Relaxed point defects in MgZn3Se4 (P-43m)

Each is one defect in a periodic cell, named by the atoms that it adds and removes. Nearby atoms may have rearranged, and its site needn't be the most stable one. Unless it was free, the lattice is the bulk crystal's, which may come from another functional.

One Se vacancy (Mg6Se23Zn18, charge +2), relaxed in r2SCAN:
47
Lattice="-5.7378 -5.7378 5.7378 -5.7378 5.7378 5.7378 -5.7378 0 -11.4757" pbc="T T T"
Se -7.218 -1.48 -9.949
Se -7.231 1.421 -7.187
Zn -8.255 -2.528 -6.113
Mg -5.703 0.022 -5.689
Zn -8.63 2.828 -5.711
Se -7.2 -1.491 -4.253
Se -10.002 1.449 -4.27
Zn -8.599 0.02 -2.88
Zn -2.871 -0.002 -2.873
Zn -11.442 2.826 -2.895
Zn -5.706 2.847 -2.848
Zn -11.849 -2.521 -2.52
Se -7.215 -4.252 -1.487
Se -15.692 -1.483 -1.481
Se -9.985 -1.482 -1.478
Se -4.259 -1.471 -1.475
Se -12.915 1.42 -1.492
Se -7.214 1.473 -1.481
Se -10.035 4.235 -1.44
Zn -8.615 -2.894 0.036
Mg -11.409 0.029 0.035
Mg -5.755 -0.015 -0.026
Zn -8.574 2.853 0.037
Se -12.904 -1.505 1.424
Se -4.296 1.472 1.439
Se -9.993 -4.265 1.489
Se -7.221 -1.467 1.453
Se -9.958 1.463 1.49
Se -7.193 4.288 1.477
Zn -5.756 -2.869 2.812
Zn -2.933 0.034 2.822
Zn -5.736 2.858 2.848
Zn -8.58 -0.014 2.894
Zn -11.412 2.834 2.858
Zn -13.988 -0.379 3.206
Se -4.305 -1.455 4.239
Se -7.221 -4.212 4.26
Se -10.017 -1.451 4.268
Se -7.191 1.484 4.272
Mg -6.037 5.445 5.439
Zn -8.669 -2.868 5.731
Mg -11.467 0.017 5.746
Mg -5.74 0.02 5.738
Zn -8.609 2.861 5.726
Se -7.246 -1.446 7.177
Se -10.016 1.498 7.194
Zn -8.659 0.039 8.559

One Se vacancy (Mg6Se23Zn18, charge -2), relaxed in r2SCAN:
47
Lattice="-5.7378 -5.7378 5.7378 -5.7378 5.7378 5.7378 -5.7378 0 -11.4757" pbc="T T T"
Zn -8.67 -0.122 -8.432
Se -7.313 1.459 -7.154
Se -9.971 -1.668 -6.996
Mg -5.721 -0.001 -5.823
Mg -11.494 -0.083 -5.69
Zn -8.638 2.898 -5.71
Mg -11.349 -5.347 -5.288
Zn -8.423 -3.407 -5.324
Se -7.145 -1.464 -4.296
Se -10.03 1.46 -4.262
Zn -11.484 -3.512 -3.341
Zn -5.71 -2.84 -2.868
Zn -8.631 -0.079 -2.89
Zn -11.441 2.944 -2.87
Zn -5.764 2.855 -2.924
Zn -14.355 -0.004 -2.828
Zn -2.835 0.02 -2.85
Se -9.924 4.441 -1.651
Se -10.041 -1.653 -1.648
Se -7.2 -4.261 -1.535
Se -12.842 1.454 -1.531
Se -7.229 1.455 -1.487
Se -4.251 -1.444 -1.435
Se -15.83 -1.298 -1.292
Zn -8.599 -2.847 -0.078
Mg -11.407 -0.124 -0.137
Zn -8.669 2.958 -0.119
Mg -5.744 0.043 0.04
Se -9.979 -4.276 1.447
Se -12.913 -1.455 1.43
Se -10.015 1.477 1.388
Se -7.218 -1.464 1.481
Se -1.494 -1.42 1.493
Se -7.215 4.265 1.462
Se -4.293 1.475 1.575
Zn -14.326 0.635 2.167
Zn -8.629 0.04 2.85
Zn -5.749 -2.843 2.96
Zn -5.722 2.959 2.971
Se -7.199 -4.283 4.343
Se -10.03 -1.472 4.252
Se -7.203 1.466 4.301
Mg -11.505 0.02 5.71
Zn -8.619 -2.854 5.779
Zn -8.596 2.873 5.798
Se -10.054 1.482 7.231
Se -7.266 -1.485 7.264

One Se vacancy (Mg6Se23Zn18, charge -3, atomic moments summing to 0.5 μB), loosely relaxed in r2SCAN:
47
Lattice="-5.7378 -5.7378 5.7378 -5.7378 5.7378 5.7378 -5.7378 0 -11.4757" pbc="T T T"
Se -7.111 -1.33 -10.045
Zn -8.613 -0.048 -8.532
Se -9.959 -1.568 -7.156
Se -7.305 1.445 -7.098
Mg -11.455 -0.089 -5.71
Mg -5.79 -0.082 -5.742
Zn -8.609 2.932 -5.693
Zn -8.756 -3.591 -5.541
Mg -11.128 -5.201 -5.382
Se -7.27 -1.581 -4.311
Se -10.011 1.465 -4.273
Se -12.91 -1.558 -4.228
Zn -11.281 -3.63 -3.094
Zn -5.811 2.888 -2.953
Zn -5.772 -2.839 -2.852
Zn -8.626 -0.091 -2.894
Zn -14.279 -0.045 -2.879
Zn -2.834 0.025 -2.87
Zn -11.418 2.954 -2.876
Se -10.046 -1.596 -1.56
Se -12.819 1.446 -1.583
Se -7.235 -4.258 -1.503
Se -4.245 -1.451 -1.453
Se -7.226 1.446 -1.482
Se -9.954 4.365 -1.522
Se -15.788 -1.323 -1.356
Mg -11.475 -0.097 -0.071
Zn -8.683 2.897 -0.062
Zn -8.603 -2.848 -0.043
Mg -5.731 0.034 0.02
Se -10.017 -4.281 1.451
Se -7.208 -1.455 1.486
Se -12.998 -1.383 1.503
Se -10.033 1.457 1.454
Se -4.272 1.5 1.508
Se -7.196 4.256 1.46
Zn -14.755 0.814 2.359
Zn -5.718 -2.866 2.912
Zn -8.626 0.029 2.881
Zn -5.692 2.942 2.953
Se -7.164 -4.295 4.307
Se -10.028 -1.479 4.259
Se -7.181 1.467 4.301
Zn -8.564 -2.848 5.737
Mg -11.497 0.038 5.707
Zn -8.528 2.928 5.798
Se -9.987 1.48 7.193

One Mg vacancy (Mg5Se24Zn18, charge -2), loosely relaxed in r2SCAN:
47
Lattice="-5.7378 -5.7378 5.7378 -5.7378 5.7378 5.7378 -5.7378 0 -11.4757" pbc="T T T"
Zn -8.534 -0.079 -8.667
Se -9.997 -1.468 -7.214
Se -7.213 1.479 -7.214
Mg -5.75 0.005 -5.757
Zn -8.673 2.927 -5.831
Zn -8.683 -2.945 -5.694
Se -10.098 -4.362 -4.366
Se -12.839 4.364 -4.369
Se -7.212 -1.482 -4.276
Se -10.005 1.478 -4.277
Zn -11.427 -2.943 -2.951
Zn -5.73 -2.856 -2.856
Zn -8.616 -0.002 -2.887
Zn -11.561 2.913 -2.937
Zn -2.798 0.065 -2.799
Se -7.204 -4.276 -1.475
Se -10.01 -1.478 -1.481
Se -4.256 -1.466 -1.462
Se -12.956 1.471 -1.484
Se -7.2 1.468 -1.468
Se -10.01 4.272 -1.485
Zn -8.602 -2.867 -0.004
Mg -11.496 0.005 -0.023
Mg -5.714 0.005 0.018
Zn -8.603 2.902 -0.004
Se -9.999 -4.276 1.468
Se -12.95 -1.466 1.459
Se -7.2 -1.476 1.476
Se -10.006 1.467 1.46
Se -4.248 1.472 1.475
Se -7.197 4.272 1.48
Zn -11.472 -2.855 2.848
Zn -14.407 0.066 2.793
Zn -5.782 -2.941 2.946
Zn -8.591 0.001 2.883
Zn -5.642 2.914 2.927
Se -9.995 -1.48 4.271
Se -7.201 1.481 4.271
Se -7.107 -4.363 4.36
Se -4.374 4.367 4.365
Zn -8.521 -2.943 5.688
Mg -5.736 -0.008 5.735
Mg -11.458 0.004 5.752
Zn -8.539 2.922 5.828
Se -7.21 -1.468 7.211
Se -9.999 1.477 7.215
Zn -8.674 -0.081 8.665

One Mg vacancy (Mg5Se24Zn18, charge -1, atomic moments summing to 0.7 μB), relaxed in r2SCAN:
47
Lattice="-5.7378 -5.7378 5.7378 -5.7378 5.7378 5.7378 -5.7378 0 -11.4757" pbc="T T T"
Se -7.154 -1.354 -10.057
Se -7.231 1.493 -7.201
Zn -8.655 2.957 -5.788
Zn -8.681 -2.957 -5.723
Mg -5.767 -0.001 -5.745
Se -10.086 -4.397 -4.351
Se -12.93 -1.484 -4.276
Se -7.236 -1.506 -4.286
Se -9.999 1.495 -4.282
Zn -11.443 -2.96 -2.941
Zn -8.616 -0.008 -2.889
Zn -11.494 2.94 -2.925
Zn -2.82 0.039 -2.835
Se -7.201 -4.278 -1.471
Se -10.011 -1.498 -1.497
Se -4.278 -1.454 -1.479
Se -12.938 1.497 -1.509
Se -7.202 1.454 -1.472
Se -10.003 4.281 -1.463
Zn -8.605 -2.873 -0.002
Mg -11.482 0.004 -0.034
Mg -5.729 0.001 0.034
Zn -8.599 2.873 -0.005
Se -10.007 -4.282 1.466
Se -12.934 -1.454 1.474
Se -7.195 -1.505 1.499
Se -10 1.457 1.464
Se -4.272 1.498 1.498
Se -7.202 4.28 1.458
Zn -14.386 0.045 2.828
Zn -2.847 -0.028 2.848
Zn -5.757 -2.971 2.937
Zn -11.468 -2.867 2.859
Zn -8.589 -0.005 2.884
Zn -11.475 2.866 2.869
Zn -5.695 2.953 2.923
Se -7.127 -4.4 4.35
Se -9.975 -1.498 4.279
Se -4.276 -1.483 4.267
Se -7.202 1.499 4.273
Zn -8.528 -2.953 5.709
Mg -11.443 0.002 5.74
Mg -5.736 0.009 5.736
Zn -8.559 2.949 5.768
Se -9.97 1.49 7.198
Zn -8.626 -0.05 8.626
Se -10.07 -1.338 10.071

One Zn vacancy (Mg6Se24Zn17, charge -2), relaxed in r2SCAN:
47
Lattice="-5.7378 -5.7378 5.7378 -5.7378 5.7378 5.7378 -5.7378 0 -11.4757" pbc="T T T"
Zn -8.582 0.03 -8.503
Se -7.168 1.514 -7.271
Se -10.012 -1.481 -7.173
Mg -5.797 0.047 -5.795
Zn -8.572 2.771 -5.801
Mg -11.413 -5.69 -5.679
Zn -8.645 -2.962 -5.676
Mg -11.522 -0.045 -5.674
Se -7.197 -1.457 -4.28
Se -10.009 1.468 -4.262
Se -10.047 -4.22 -4.204
Se -12.921 -1.506 -4.224
Zn -5.761 -2.864 -2.883
Zn -2.866 0.017 -2.869
Zn -11.475 2.866 -2.868
Zn -8.648 -0.049 -2.813
Se -7.201 -4.27 -1.473
Se -15.753 -1.457 -1.457
Se -10.026 -1.506 -1.513
Se -4.27 -1.466 -1.468
Se -12.944 1.469 -1.475
Se -7.191 1.481 -1.477
Se -9.996 4.289 -1.48
Zn -8.644 -2.798 -0.058
Mg -11.431 -0.047 -0.064
Mg -5.738 0.016 0.011
Zn -8.617 2.873 -0.024
Se -12.941 -1.481 1.434
Se -9.997 -4.271 1.452
Se -7.199 -1.469 1.479
Se -1.477 -1.45 1.478
Se -10.011 1.471 1.461
Se -4.27 1.468 1.473
Se -7.204 4.272 1.464
Zn -11.478 -2.862 2.831
Zn -14.365 0.038 2.762
Zn -5.734 -2.864 2.903
Zn -8.606 0.004 2.869
Zn -5.711 2.878 2.877
Se -7.215 -4.268 4.289
Se -10.015 -1.467 4.257
Se -7.199 1.473 4.273
Mg -11.473 0.016 5.728
Zn -8.569 -2.793 5.796
Zn -8.593 2.875 5.755
Se -10.017 1.481 7.213
Zn -8.563 -0.05 8.55

One Zn vacancy (Mg6Se24Zn17, charge -1, atomic moments summing to 0.6 μB), relaxed in r2SCAN:
47
Lattice="-5.7378 -5.7378 5.7378 -5.7378 5.7378 5.7378 -5.7378 0 -11.4757" pbc="T T T"
Se -7.213 -1.438 -9.984
Zn -8.606 0.055 -8.55
Se -9.99 -1.474 -7.183
Se -7.238 1.556 -7.234
Mg -5.747 0.085 -5.812
Zn -8.643 2.833 -5.754
Mg -11.458 -5.648 -5.664
Zn -8.584 -2.925 -5.716
Mg -11.512 -0.079 -5.67
Se -7.161 -1.439 -4.314
Se -10.025 1.446 -4.254
Se -9.991 -4.176 -4.224
Se -12.957 -1.548 -4.21
Zn -14.322 -0.057 -2.887
Zn -8.624 -0.068 -2.859
Zn -2.865 0.001 -2.871
Zn -11.475 2.871 -2.869
Zn -5.751 2.866 -2.903
Se -7.175 -4.262 -1.47
Se -9.991 -1.545 -1.52
Se -4.262 -1.478 -1.469
Se -12.925 1.45 -1.483
Se -7.214 1.464 -1.49
Se -9.996 4.297 -1.494
Mg -11.441 -0.077 -0.068
Zn -8.597 -2.817 -0.031
Mg -5.742 0.006 -0.007
Zn -8.62 2.87 -0.025
Se -12.96 -1.472 1.447
Se -10.007 1.447 1.438
Se -9.983 -4.257 1.457
Se -7.184 -1.469 1.483
Se -4.296 1.477 1.465
Se -7.209 4.257 1.467
Zn -14.347 0.059 2.807
Zn -11.472 2.868 2.839
Zn -5.722 -2.871 2.899
Zn -8.606 -0.004 2.867
Zn -5.739 2.866 2.897
Se -7.225 -4.255 4.28
Se -10.028 -1.469 4.253
Se -7.203 1.445 4.297
Se -4.316 4.306 4.305
Mg -11.468 0.007 5.745
Zn -8.609 -2.811 5.766
Zn -8.586 2.874 5.757
Se -9.996 1.47 7.222

One interstitial Se atom (Mg6Se25Zn18, charge -2), loosely relaxed in r2SCAN:
49
Lattice="-5.7378 -5.7378 5.7378 -5.7378 5.7378 5.7378 -5.7378 0 -11.4757" pbc="T T T"
Zn -8.564 0.031 -8.628
Se -7.232 1.545 -7.188
Mg -5.713 0.067 -5.765
Zn -8.615 -2.804 -5.736
Zn -8.574 2.98 -5.7
Se -7.191 -1.382 -4.264
Se -9.982 1.538 -4.288
Se -12.991 -1.303 -4.161
Se -10.146 -3.932 -4.136
Zn -11.427 3.084 -2.994
Zn -5.736 -2.846 -2.907
Zn -2.709 -0.068 -2.852
Zn -8.643 0.029 -2.854
Zn -11.541 -2.639 -2.743
Zn -14.518 -0.035 -2.632
Zn -5.441 2.582 -2.524
Se -12.836 1.779 -1.61
Se -9.96 4.424 -1.592
Se -7.203 -4.233 -1.518
Se -4.217 -1.5 -1.516
Se -10.047 -1.326 -1.331
Se -7.219 1.345 -1.344
Mg -16.917 0.007 -0.077
Zn -8.77 2.856 -0.141
Zn -8.638 -2.875 -0.023
Se -14.356 -0.384 0.034
Mg -5.731 -0.164 0.003
Mg -11.783 -0.007 0.082
Se -1.429 -1.33 1.324
Se -4.248 1.354 1.347
Se -7.326 4.219 1.262
Se -10.102 1.452 1.41
Se -9.875 -4.378 1.513
Se -7.257 -1.507 1.5
Se -12.449 -1.763 1.9
Zn -6.011 2.612 2.525
Zn -14.174 -0.048 2.61
Zn -8.758 -0.069 2.838
Zn -5.734 -2.843 2.895
Se -4.741 4.008 3.842
Se -7.327 1.372 4.206
Se -7.112 -4.28 4.315
Se -4.282 -1.38 4.252
Se -9.88 -1.519 4.462
Mg -11.476 0.022 5.726
Mg -5.759 0.071 5.749
Zn -8.575 2.868 5.74
Zn -8.44 -2.879 5.87
Se -10.015 1.511 7.228

One interstitial Se atom (Mg6Se25Zn18, charge -1, atomic moments summing to 0.7 μB), relaxed in r2SCAN:
49
Lattice="-5.7378 -5.7378 5.7378 -5.7378 5.7378 5.7378 -5.7378 0 -11.4757" pbc="T T T"
Zn -8.499 -0.01 -8.626
Se -9.943 -1.41 -7.206
Se -7.101 1.406 -7.174
Zn -8.555 -2.824 -5.72
Mg -5.678 -0.024 -5.637
Zn -8.314 2.639 -5.438
Se -9.929 -4.198 -4.194
Se -7.197 -1.46 -4.182
Se -12.865 -1.432 -4.221
Se -9.994 1.426 -4.219
Zn -11.418 3.047 -3.001
Zn -2.793 0.021 -2.873
Zn -14.25 0.158 -2.938
Zn -11.407 -2.843 -2.81
Zn -8.641 -0.054 -2.78
Zn -5.587 2.783 -2.531
Se -12.833 1.735 -1.573
Se -4.269 -1.41 -1.531
Se -10.024 4.326 -1.496
Se -7.239 1.375 -1.359
Se -7.149 -4.268 -1.281
Se -10.067 -1.432 -1.339
Se -14.52 -0.977 -0.62
Mg -16.905 0.033 -0.207
Zn -8.878 2.702 -0.088
Mg -11.864 -0.095 -0.024
Zn -8.622 -2.838 0.075
Mg -5.724 -0.077 0.056
Se -1.311 -1.294 1.296
Se -7.527 4.135 1.29
Se -4.21 1.407 1.445
Se -10.213 1.342 1.454
Se -9.995 -4.233 1.57
Se -7.246 -1.432 1.555
Se -12.758 -1.593 1.868
Zn -5.947 2.669 2.608
Zn -5.697 -2.815 2.883
Zn -8.73 -0.001 2.903
Zn -11.492 2.819 2.939
Zn -14.247 0.041 2.971
Se -7.237 1.45 4.247
Se -7.171 -4.189 4.303
Se -9.98 -1.401 4.497
Zn -8.5 3.064 5.628
Mg -5.716 0.019 5.716
Zn -8.524 -2.835 5.809
Mg -11.44 -0.022 6.118
Se -9.871 1.764 7.114
Se -10.803 -0.933 8.832

One interstitial Mg atom (Mg7Se24Zn18, charge +2), loosely relaxed in r2SCAN:
49
Lattice="-5.7378 -5.7378 5.7378 -5.7378 5.7378 5.7378 -5.7378 0 -11.4757" pbc="T T T"
Se -7.209 -1.467 -9.996
Se -7.252 1.436 -7.196
Zn -8.612 -2.864 -5.943
Mg -5.69 0.051 -5.793
Zn -8.635 2.875 -5.762
Se -10.029 -4.289 -4.294
Se -7.187 -1.459 -4.286
Se -10.03 1.49 -4.296
Se -4.288 1.438 -4.232
Zn -11.685 -2.873 -2.883
Mg -8.609 -2.873 -2.87
Zn -8.609 0.181 -2.87
Zn -11.491 2.867 -2.893
Zn -2.84 -0.006 -2.849
Zn -5.724 2.867 -2.845
Se -10.031 -1.459 -1.452
Se -12.929 1.437 -1.508
Se -7.186 -4.289 -1.447
Se -4.235 -1.446 -1.434
Se -7.185 1.488 -1.444
Se -10.028 4.222 -1.445
Mg -5.72 0.01 0.015
Zn -8.581 2.87 0.023
Mg -11.527 0.052 0.055
Zn -8.607 -2.862 0.201
Se -12.926 -1.515 1.447
Se -7.182 -1.44 1.495
Se -9.967 1.439 1.459
Se -4.27 1.487 1.466
Se -7.214 4.271 1.481
Zn -2.897 -0.007 2.826
Zn -5.739 -2.879 2.867
Zn -14.345 -0.191 2.87
Zn -8.582 -0.005 2.911
Zn -11.274 2.872 2.882
Zn -5.738 2.864 2.868
Se -4.298 -1.441 4.242
Se -7.207 -4.251 4.264
Se -10.008 -1.466 4.258
Se -7.206 1.488 4.271
Zn -8.628 -2.88 5.72
Mg -5.758 0.01 5.724
Mg -5.81 5.673 5.666
Mg -11.409 -0.064 5.81
Zn -8.589 2.859 5.752
Se -7.243 -1.449 7.171
Se -10.008 1.487 7.21
Zn -8.637 -0.007 8.584
Se -10.003 -1.466 9.995

One interstitial Mg atom (Mg7Se24Zn18, charge +1, atomic moments summing to 0.6 μB), loosely relaxed in r2SCAN:
49
Lattice="-5.7378 -5.7378 5.7378 -5.7378 5.7378 5.7378 -5.7378 0 -11.4757" pbc="T T T"
Se -7.203 -1.459 -9.99
Se -7.269 1.414 -7.199
Zn -8.603 -2.87 -5.942
Mg -5.7 0.042 -5.789
Zn -8.635 2.866 -5.777
Se -10.032 -4.289 -4.303
Se -7.195 -1.451 -4.283
Se -10.043 1.519 -4.301
Se -4.29 1.412 -4.217
Zn -11.688 -2.87 -2.885
Mg -8.612 -2.883 -2.87
Zn -8.609 0.198 -2.868
Zn -11.494 2.867 -2.877
Zn -2.838 -0.011 -2.839
Se -10.025 -1.456 -1.452
Se -12.928 1.413 -1.526
Se -7.181 -4.283 -1.439
Se -4.213 -1.44 -1.407
Se -7.174 1.518 -1.436
Se -10.033 4.203 -1.43
Mg -5.729 0.014 0.009
Zn -8.583 2.866 0.036
Mg -11.517 0.048 0.052
Zn -8.615 -2.868 0.203
Se -12.916 -1.54 1.426
Se -7.174 -1.436 1.507
Se -9.949 1.42 1.466
Se -4.274 1.492 1.457
Se -7.205 4.277 1.487
Zn -2.907 -0.005 2.822
Zn -11.457 -2.873 2.879
Zn -5.738 -2.877 2.868
Zn -14.34 -0.202 2.865
Zn -8.571 -0.003 2.916
Zn -11.269 2.881 2.881
Zn -5.738 2.864 2.868
Se -4.306 -1.435 4.233
Se -7.203 -4.253 4.263
Se -10.015 -1.459 4.253
Se -7.2 1.493 4.282
Zn -8.634 -2.877 5.702
Mg -5.751 0.013 5.733
Mg -5.798 5.686 5.677
Mg -11.421 -0.05 5.797
Zn -8.581 2.862 5.768
Se -7.267 -1.444 7.147
Se -10.014 1.487 7.208
Zn -8.642 -0.01 8.571
Se -10.013 -1.462 9.989

Se in place of one Mg atom (Mg5Se25Zn18, charge +2), relaxed in r2SCAN:
48
Lattice="-5.7378 -5.7378 5.7378 -5.7378 5.7378 5.7378 -5.7378 0 -11.4757" pbc="T T T"
Se -7.227 1.474 -7.187
Zn -8.556 -2.834 -5.809
Mg -5.753 -0.009 -5.708
Zn -8.572 2.84 -5.648
Se -7.234 -1.493 -4.267
Se -10.01 1.442 -4.283
Se -9.979 -4.245 -4.246
Zn -2.935 -0.081 -2.937
Zn -8.604 -0.012 -2.863
Zn -5.744 2.848 -2.856
Zn -11.539 -2.838 -2.818
Zn -11.379 2.827 -2.841
Se -7.222 -4.27 -1.498
Se -10.004 -1.496 -1.491
Se -4.304 -1.467 -1.482
Se -12.926 1.474 -1.496
Se -7.224 1.463 -1.475
Se -10.023 4.273 -1.454
Zn -8.613 -2.889 -0.013
Mg -11.451 -0.011 -0.013
Mg -5.778 -0.01 -0.001
Zn -8.611 2.853 -0.009
Se -7.208 4.276 1.441
Se -10.01 -4.266 1.474
Se -12.925 -1.467 1.468
Se -7.225 -1.501 1.472
Se -1.512 -1.502 1.5
Se -10.001 1.463 1.457
Se -4.299 1.476 1.476
Zn -5.69 -2.838 2.802
Zn -8.622 -0.015 2.844
Zn -11.48 2.846 2.839
Zn -5.844 2.83 2.825
Zn -14.303 -0.086 2.916
Zn -2.926 0.075 2.913
Se -7.254 -4.247 4.228
Se -4.27 -1.478 4.249
Se -4.243 4.231 4.226
Se -9.995 -1.489 4.253
Se -7.22 1.444 4.264
Zn -8.658 2.839 5.634
Mg -11.482 -0.007 5.692
Mg -5.749 -0.013 5.73
Se -5.754 5.723 5.736
Zn -8.668 -2.833 5.789
Se -7.223 -1.478 7.214
Se -10.002 1.474 7.172
Zn -8.571 0.069 8.554

Se in place of one Mg atom (Mg5Se25Zn18, charge -2), loosely relaxed in r2SCAN:
48
Lattice="-5.7378 -5.7378 5.7378 -5.7378 5.7378 5.7378 -5.7378 0 -11.4757" pbc="T T T"
Se -7.174 1.506 -7.319
Zn -8.53 -2.594 -6.006
Mg -5.643 0.097 -5.852
Zn -8.676 2.854 -5.901
Se -10.698 -5.409 -4.376
Se -7.09 -1.288 -4.319
Se -10.011 1.435 -4.306
Se -9.571 -3.359 -4.024
Zn -5.847 -2.875 -2.862
Zn -11.55 -2.597 -2.856
Zn -8.609 0.019 -2.876
Zn -11.59 2.77 -2.919
Zn -5.718 2.815 -2.898
Zn -2.789 0.015 -2.806
Se -7.331 -4.372 -1.547
Se -4.289 -1.517 -1.504
Se -13.063 1.41 -1.493
Se -7.189 1.446 -1.45
Se -10.087 4.036 -1.356
Se -10.037 -1.292 -1.332
Zn -8.616 -2.875 -0.063
Mg -5.717 -0.054 -0.016
Mg -11.606 0.071 0.094
Zn -8.622 2.756 0.088
Se -12.957 -1.597 1.434
Se -7.224 -1.5 1.431
Se -4.239 1.45 1.365
Se -9.944 -4.28 1.462
Se -7.232 4.216 1.46
Se -10.066 1.427 1.556
Zn -2.737 -0.025 2.651
Zn -14.604 -0.344 2.751
Zn -5.668 2.83 2.821
Zn -5.819 -2.956 2.87
Zn -8.627 -0.076 2.865
Se -4.292 -1.355 4.057
Se -7.215 1.411 4.194
Se -7.096 -4.374 4.336
Se -10.036 -1.509 4.254
Se -4.408 4.237 4.266
Zn -8.542 -2.95 5.614
Mg -11.566 -0.038 5.683
Mg -5.728 -0.023 5.685
Zn -8.632 2.772 5.705
Se -7.304 -1.397 7.129
Se -10.102 1.418 7.148
Se -7.212 4.121 7.091
Zn -8.799 -0.105 8.606

Se in place of one Mg atom (Mg5Se25Zn18, charge +3, atomic moments summing to 0.7 μB), relaxed in r2SCAN:
48
Lattice="-5.7378 -5.7378 5.7378 -5.7378 5.7378 5.7378 -5.7378 0 -11.4757" pbc="T T T"
Se -7.23 1.49 -7.171
Zn -8.548 -2.821 -5.836
Mg -5.76 -0.013 -5.687
Zn -8.565 2.83 -5.606
Se -9.996 -4.276 -4.273
Se -7.251 -1.511 -4.261
Se -10.015 1.433 -4.276
Zn -2.958 -0.127 -2.944
Zn -8.601 -0.016 -2.853
Zn -11.55 -2.835 -2.807
Zn -11.343 2.839 -2.836
Zn -5.75 2.835 -2.846
Se -7.226 -4.275 -1.514
Se -9.99 -1.522 -1.496
Se -4.33 -1.463 -1.472
Se -12.912 1.496 -1.51
Se -7.229 1.458 -1.469
Se -10.024 4.287 -1.444
Zn -8.615 -2.922 -0.008
Mg -11.432 -0.009 -0.031
Mg -5.799 -0.01 0.021
Se -0.013 -0.006 -0.003
Zn -8.612 2.85 -0.012
Se -7.207 4.288 1.428
Se -10.004 -4.276 1.498
Se -12.903 -1.468 1.457
Se -7.241 -1.526 1.484
Se -1.481 -1.455 1.453
Se -9.998 1.462 1.452
Se -4.314 1.494 1.494
Zn -5.676 -2.835 2.791
Zn -8.631 -0.018 2.836
Zn -11.478 2.837 2.832
Zn -5.882 2.842 2.818
Zn -14.272 -0.128 2.928
Zn -2.93 0.117 2.924
Se -9.984 -1.506 4.246
Se -4.262 -1.472 4.23
Se -7.234 -4.276 4.259
Se -7.214 1.433 4.257
Zn -8.668 2.831 5.579
Mg -11.472 -0.009 5.675
Mg -5.748 -0.015 5.731
Zn -8.686 -2.819 5.817
Se -7.231 -1.477 7.23
Se -9.993 1.493 7.155
Zn -8.556 0.115 8.536
Se -10.007 -1.458 10.001

Se in place of one Mg atom (Mg5Se25Zn18, charge +1, atomic moments summing to 0.7 μB), relaxed in r2SCAN:
48
Lattice="-5.7378 -5.7378 5.7378 -5.7378 5.7378 5.7378 -5.7378 0 -11.4757" pbc="T T T"
Zn -8.637 0.064 -8.561
Se -9.994 -1.465 -7.207
Se -7.207 1.487 -7.2
Zn -8.607 -2.872 -5.726
Mg -5.755 -0.009 -5.734
Zn -8.544 2.842 -5.645
Se -10.002 -4.261 -4.265
Se -12.945 -1.467 -4.259
Se -7.216 -1.474 -4.262
Se -9.998 1.449 -4.273
Se -13.015 4.166 -4.165
Zn -11.464 -2.873 -2.871
Zn -8.593 -0.009 -2.852
Zn -2.922 -0.02 -2.926
Zn -14.292 0.068 -2.907
Zn -5.74 2.861 -2.862
Zn -11.376 2.817 -2.804
Se -7.214 -4.26 -1.484
Se -15.648 -1.555 -1.543
Se -10.004 -1.474 -1.478
Se -4.27 -1.465 -1.478
Se -12.936 1.48 -1.462
Se -7.21 1.476 -1.466
Se -9.996 4.283 -1.453
Zn -8.611 -2.876 -0.013
Mg -11.461 -0.005 -0.003
Mg -5.759 -0.014 -0.019
Zn -8.607 2.861 0.006
Se -10.027 -4.257 1.452
Se -7.215 -1.478 1.466
Se -12.927 -1.449 1.486
Se -10.001 1.466 1.47
Se -4.285 1.453 1.458
Se -7.208 4.273 1.468
Zn -5.68 -2.817 2.817
Zn -5.781 2.835 2.831
Zn -14.351 -0.001 2.864
Zn -8.61 -0.008 2.86
Zn -11.475 2.862 2.858
Se -7.298 -4.159 4.176
Se -10.005 -1.472 4.264
Se -7.213 1.468 4.269
Se -6.042 5.433 5.443
Mg -11.501 -0.009 5.709
Mg -5.745 -0.002 5.732
Zn -8.657 2.835 5.698
Zn -8.66 -2.819 5.795
Se -10.024 1.451 7.192

Se in place of one Mg atom (Mg5Se25Zn18, charge -1, atomic moments summing to 0.6 μB), loosely relaxed in r2SCAN:
48
Lattice="-5.7378 -5.7378 5.7378 -5.7378 5.7378 5.7378 -5.7378 0 -11.4757" pbc="T T T"
Se -7.186 1.432 -7.292
Zn -8.552 -2.647 -5.86
Mg -5.672 0.061 -5.78
Zn -8.612 2.812 -5.832
Se -7.137 -1.356 -4.283
Se -10.021 1.464 -4.288
Se -9.712 -3.668 -3.958
Zn -5.8 -2.893 -2.851
Zn -8.611 0.037 -2.878
Zn -11.568 2.82 -2.889
Zn -5.709 2.832 -2.886
Zn -11.619 -2.663 -2.808
Zn -2.809 0.034 -2.825
Se -4.295 -1.48 -1.507
Se -13.037 1.451 -1.454
Se -7.201 1.474 -1.466
Se -10.064 4.181 -1.45
Se -10.017 -1.365 -1.409
Zn -8.586 -2.901 -0.067
Mg -5.737 -0.026 -0.017
Mg -11.53 0.054 0.039
Zn -8.611 2.857 0.014
Se -16.331 0.042 0.813
Se -12.915 -1.563 1.414
Se -7.234 -1.479 1.431
Se -4.268 1.463 1.405
Se -9.96 -4.266 1.458
Se -10.033 1.482 1.481
Se -7.222 4.255 1.457
Zn -14.53 -0.233 2.678
Zn -2.854 -0.04 2.741
Zn -8.645 -0.037 2.837
Zn -5.763 2.81 2.819
Zn -5.858 -2.932 2.891
Se -10.024 -1.484 4.25
Se -4.317 -1.415 4.175
Se -12.987 1.375 4.217
Se -7.248 1.433 4.229
Se -4.308 4.157 4.223
Se -7.148 -4.352 4.327
Zn -8.569 -2.933 5.634
Mg -11.501 -0.014 5.72
Mg -5.757 0.008 5.718
Zn -8.663 2.83 5.701
Se -7.298 -1.407 7.168
Se -10.075 1.469 7.196
Se -7.244 4.173 7.154
Zn -8.74 -0.026 8.62
